Relaxed structures: C2/m TiO(20-1) on R-3m PtCoO2(01-12)

2 cells of TiO(20-1) on 3 of PtCoO2(01-12), with [112] along [20-2-1]; the film is strained by +4.9% and −4.2% in the plane and −0.1% along its normal. The learned potential PET-MAD placed the film on the substrate, for up to three pairs of terminations. DFT then relaxed up to 6 Å on each side of the interface, with the rest of the substrate held and the rest of the film rigid, and the same atoms of each slab alone.

The interface (15 Co, 60 O, 15 Pt and 30 Ti atoms), relaxed in r2SCAN+rVV10:
120
Lattice="2.8154 6.1582 0 -5.6307 6.1582 0 0 0 35.84" pbc="T T F"
O -1.406 2.413 6.659
O -4.221 8.571 6.659
O -1.406 8.571 6.659
Co -2.812 3.49 7.17
Co 0.003 3.49 7.17
Pt -4.222 6.692 7.214
Pt -1.406 6.693 7.214
Pt 1.409 6.692 7.214
Co -2.812 9.648 7.17
O -4.221 4.723 7.626
O -1.405 4.723 7.626
O 1.41 4.723 7.626
O -2.815 3.092 8.975
O 0.001 3.092 8.975
O -2.815 9.25 8.975
Pt -0.001 1.155 9.518
Co -1.407 4.237 9.474
Co 1.408 4.237 9.474
Pt -2.816 7.313 9.518
Pt -0.001 7.313 9.518
Co -1.407 10.396 9.474
O -2.815 5.376 10.012
O 0.001 5.376 10.012
O -2.815 11.535 10.012
O -1.407 3.728 11.302
O 1.409 3.728 11.302
O -1.407 9.886 11.302
Pt -1.408 1.792 11.824
Co -2.815 4.871 11.824
Co 0 4.871 11.824
Pt -4.223 7.95 11.824
Pt -1.408 7.95 11.824
Co -2.815 11.029 11.824
O -1.407 6.022 12.344
O 1.408 6.023 12.343
O -4.223 6.022 12.351
O -2.812 4.375 13.649
O 0.005 4.376 13.644
O -2.812 10.534 13.65
Pt 0.005 2.431 14.131
Pt -2.803 8.595 14.142
Pt -0.005 8.595 14.148
Co -4.219 5.526 14.176
Co -1.399 5.535 14.169
Co 1.411 5.538 14.169
O 0.008 0.521 14.669
O -2.808 6.68 14.651
O 0.001 6.686 14.673
O -4.215 5.014 16.037
O -1.388 5.037 16.003
O 1.414 5.035 15.99
Pt -1.386 3.12 16.523
Pt 1.413 3.123 16.504
Co -2.801 6.128 16.576
Co 0.026 6.096 16.628
Co -2.823 12.271 16.607
Pt -1.389 9.26 16.661
O -4.209 7.3 17.156
O 1.429 7.288 17.229
O -1.398 7.296 17.278
Ti -0.023 1.046 18.838
Ti -2.818 4.125 18.791
Ti -0.037 4.059 18.783
Ti -2.856 7.06 18.769
Ti -2.792 10.32 18.777
Ti 0.044 7.216 18.861
O -4.246 5.589 19.084
O -1.408 5.575 19.129
O -1.453 2.57 19.248
O -4.214 8.703 19.183
Ti 1.52 5.658 20.842
O 0.039 4.183 20.931
O -0.076 7.019 20.939
O -2.784 7.236 20.927
Ti -1.314 8.757 20.867
O -2.88 10.121 20.921
O -0.01 0.97 20.952
O -2.861 4.074 20.958
Ti -1.553 5.522 21.148
Ti -4.356 8.618 21.161
Ti -0.046 0.983 22.995
Ti -0.063 4.035 23.012
Ti -2.86 4.069 22.996
O 1.368 5.572 22.952
Ti -2.873 7.119 23.013
Ti -0.074 7.072 23.029
O -1.447 8.65 22.965
Ti -2.891 10.148 23.024
O -1.492 2.492 23.062
O -4.308 5.57 23.069
Ti -1.418 5.584 24.944
Ti -4.233 8.663 24.944
O -0.092 3.959 25.045
O -2.907 7.038 25.045
O -0.081 7.082 25.048
O -2.896 10.162 25.048
O -0.078 0.981 25.052
O -2.894 4.06 25.052
Ti -1.574 2.432 25.16
Ti -4.389 5.511 25.16
O -1.464 5.536 27.047
O -4.279 8.616 27.047
Ti -0.061 0.954 27.126
Ti -0.101 3.948 27.119
Ti -2.876 4.033 27.126
O 1.311 5.561 27.128
Ti -2.916 7.027 27.119
Ti -0.085 7.11 27.119
O -1.504 8.64 27.128
Ti -2.9 10.189 27.119
Ti -1.378 2.557 29.059
Ti 1.202 5.435 29.092
Ti -4.194 5.636 29.059
Ti -1.613 8.514 29.092
O -0.166 0.775 29.182
O -2.981 3.855 29.182
O -0.075 4.015 29.168
O -2.891 7.094 29.168
O -0.033 7.19 29.192
O -2.848 10.269 29.192

The strained slab of C2/m TiO(20-1) alone (30 O and 30 Ti atoms), relaxed in r2SCAN+rVV10:
60
Lattice="2.8154 6.1582 0 -5.6307 6.1582 0 0 0 24" pbc="T T F"
O -1.396 2.565 6.701
O -4.211 5.645 6.701
O -1.343 5.705 6.785
O -4.158 8.785 6.784
Ti 0.052 1.022 7.117
Ti -2.763 4.101 7.117
Ti 0.025 4.148 7.078
Ti -2.79 7.227 7.078
Ti 0.063 7.245 7.1
Ti -2.752 10.325 7.1
Ti -1.445 5.601 8.948
Ti 1.522 5.685 8.911
Ti -4.261 8.68 8.948
Ti -1.293 8.764 8.911
O 0.014 1.048 9.059
O -2.802 4.127 9.059
O 0.036 4.131 9.06
O 0.008 7.124 9.089
O -2.779 7.211 9.059
O -2.808 10.203 9.089
O 1.43 5.61 11.033
O -1.385 8.689 11.033
Ti 0.027 1.047 11.081
O -1.426 2.542 11.142
Ti -2.788 4.126 11.081
Ti -0.001 4.077 11.093
O -4.242 5.621 11.142
Ti -0.009 7.113 11.125
Ti -2.816 7.156 11.093
Ti -2.825 10.192 11.125
Ti -1.343 5.636 13.027
Ti -4.158 8.716 13.027
O -0.003 1.033 13.135
O -0.016 4.011 13.127
O -2.818 4.112 13.135
O -2.832 7.09 13.127
O -0.006 7.135 13.13
O -2.821 10.214 13.13
Ti -1.498 2.485 13.243
Ti -4.314 5.564 13.243
O -1.388 5.589 15.129
O -4.204 8.668 15.129
Ti 0.014 1.006 15.208
Ti -0.025 4.001 15.201
Ti -2.801 4.085 15.208
O 1.386 5.613 15.21
Ti -2.841 7.08 15.201
Ti -0.009 7.162 15.201
O -1.429 8.692 15.21
Ti -2.825 10.241 15.201
Ti -1.303 2.609 17.141
Ti -4.118 5.688 17.141
O 0 4.067 17.25
Ti 1.277 5.488 17.174
O -2.815 7.147 17.25
Ti -1.538 8.567 17.174
O -0.09 0.828 17.264
O -2.906 3.907 17.264
O 0.042 7.242 17.275
O -2.773 10.321 17.275

The interface (15 Co, 60 O, 15 Pt and 30 Ti atoms), relaxed in r2SCAN+rVV10:
120
Lattice="2.8154 6.1582 0 -5.6307 6.1582 0 0 0 38.4" pbc="T T F"
O -1.406 2.413 7.695
O -4.221 8.571 7.695
O -1.406 8.571 7.695
Co -2.812 3.49 8.206
Co 0.003 3.49 8.206
Pt -4.222 6.692 8.25
Pt -1.406 6.693 8.25
Pt 1.409 6.692 8.25
Co -2.812 9.648 8.206
O -4.221 4.723 8.662
O -1.405 4.723 8.662
O 1.41 4.723 8.662
O -2.815 3.092 10.01
O 0.001 3.092 10.01
O -2.815 9.25 10.01
Co -1.407 4.237 10.51
Co 1.408 4.237 10.51
Co -1.407 10.396 10.51
Pt -0.001 1.155 10.554
Pt -2.816 7.313 10.554
Pt -0.001 7.313 10.554
O -2.815 5.376 11.048
O 0.001 5.376 11.048
O -2.815 11.535 11.048
O -1.407 3.728 12.338
O 1.409 3.728 12.338
O -1.407 9.886 12.338
Pt -1.408 1.792 12.86
Co -2.815 4.871 12.86
Co 0 4.871 12.86
Pt -4.223 7.95 12.86
Pt -1.408 7.95 12.86
Co -2.815 11.029 12.86
O -4.225 6.022 13.385
O -1.408 6.021 13.377
O 1.409 6.022 13.385
O -2.825 4.366 14.678
O 0.001 4.367 14.676
O -2.817 10.528 14.682
Pt -0.003 2.417 15.16
Co -4.236 5.53 15.218
Co -1.41 5.514 15.198
Co 1.412 5.527 15.217
Pt -2.817 8.585 15.167
Pt -0.009 8.583 15.167
O -0.005 0.522 15.725
O -2.817 6.672 15.686
O -0.007 6.666 15.688
O -1.414 4.967 17.019
O 1.408 5.002 17.048
O -4.238 5.007 17.053
Pt -1.414 3.033 17.542
Pt 1.403 3.075 17.574
Co -2.814 6.093 17.592
Co -0.016 6.08 17.608
Pt -1.417 9.235 17.565
Co -2.82 12.202 17.758
O 1.333 7.247 18.236
O -4.17 7.261 18.24
O -1.399 7.274 18.224
Ti -0.14 4.046 19.738
Ti 0.073 7.216 19.721
Ti -2.677 10.402 19.703
Ti -2.957 7.113 19.773
O 1.302 5.436 20.283
O -4.175 5.598 20.323
O -1.315 5.733 20.283
O -4.114 8.962 20.321
O -1.382 2.643 20.367
O -1.511 8.514 20.375
O 0.07 7.173 22.063
O -2.738 10.29 22.131
Ti -1.344 2.59 22.21
Ti 1.485 5.639 22.204
Ti -4.129 5.699 22.216
Ti -1.353 5.659 22.232
Ti -1.345 8.742 22.231
Ti -4.161 8.754 22.233
O 0.06 1.048 22.326
O -2.759 4.129 22.36
Ti 0.168 4.163 24.154
Ti -2.646 7.242 24.168
O -1.332 2.644 24.305
O -1.384 5.56 24.306
O -4.148 5.724 24.304
O 1.454 5.656 24.28
O -4.203 8.641 24.31
O -1.351 8.727 24.298
Ti -0.064 0.972 24.439
Ti -2.877 4.056 24.457
Ti -1.395 2.545 26.347
O 0.029 4.072 26.278
Ti -4.21 5.624 26.347
Ti 1.427 5.65 26.335
O -2.786 7.151 26.278
Ti -1.388 8.729 26.335
Ti -1.397 5.586 26.364
O 0.002 7.168 26.386
Ti -4.212 8.665 26.364
O -2.813 10.247 26.386
O -1.386 2.531 28.384
O -4.201 5.611 28.384
O -1.383 5.62 28.393
O 1.43 5.648 28.384
O -4.199 8.699 28.393
O -1.385 8.727 28.384
Ti 0.064 1.038 28.471
Ti -2.751 4.117 28.471
Ti -0.036 7.13 28.505
Ti -2.851 10.209 28.505
Ti -1.391 5.628 30.335
Ti -4.206 8.707 30.335
Ti -1.357 2.552 30.373
Ti -4.173 5.631 30.373
Ti 1.413 5.584 30.382
Ti -1.402 8.663 30.382
O -0.003 0.974 30.684
O -2.818 4.053 30.684
O 0.06 4.092 30.713
O -2.755 7.171 30.713

The strained slab of C2/m TiO(20-1) alone (30 O and 30 Ti atoms), relaxed in r2SCAN+rVV10:
60
Lattice="2.8154 6.1582 0 -5.6307 6.1582 0 0 0 24" pbc="T T F"
O -1.308 2.608 6.733
O 1.448 5.557 6.715
O -4.124 5.687 6.733
O -1.212 5.873 6.732
O -1.367 8.636 6.715
O -4.027 8.952 6.732
Ti 0.253 7.33 6.832
Ti -2.562 10.409 6.832
Ti -0.026 4.065 6.891
Ti -2.842 7.144 6.891
Ti -1.28 2.692 8.781
Ti 1.477 5.641 8.783
Ti -1.333 5.667 8.806
Ti -4.096 5.771 8.781
O 0.114 7.227 8.812
Ti -4.148 8.746 8.806
Ti -1.339 8.72 8.783
O -2.702 10.306 8.812
O 0.05 1.067 8.898
O -2.765 4.146 8.898
Ti 0.163 4.17 10.74
Ti -2.652 7.249 10.74
O -1.317 2.683 10.873
O -1.388 5.571 10.868
O 1.46 5.659 10.859
O -4.133 5.762 10.873
O -4.204 8.65 10.868
O -1.355 8.739 10.859
Ti -0.071 0.982 11.009
Ti -2.886 4.061 11.009
O 0.047 4.097 12.843
O -2.769 7.176 12.843
Ti -1.377 2.569 12.912
Ti -4.192 5.648 12.912
Ti -1.379 5.61 12.929
Ti 1.445 5.674 12.9
Ti -4.194 8.689 12.929
Ti -1.371 8.753 12.9
O 0.02 7.192 12.951
O -2.796 10.271 12.951
O -1.368 2.556 14.948
O -4.184 5.635 14.948
O 1.448 5.672 14.948
O -1.368 8.751 14.948
Ti 0.081 1.062 15.035
Ti -2.734 4.141 15.035
O -1.366 5.644 14.958
O -4.181 8.723 14.958
Ti -0.018 7.155 15.07
Ti -2.833 10.234 15.07
Ti -1.34 2.577 16.937
Ti 1.431 5.609 16.947
Ti -4.155 5.656 16.937
Ti -1.373 5.652 16.899
Ti -4.189 8.732 16.899
Ti -1.385 8.688 16.947
O 0.015 0.999 17.249
O -2.8 4.078 17.249
O 0.077 4.116 17.278
O -2.738 7.195 17.278
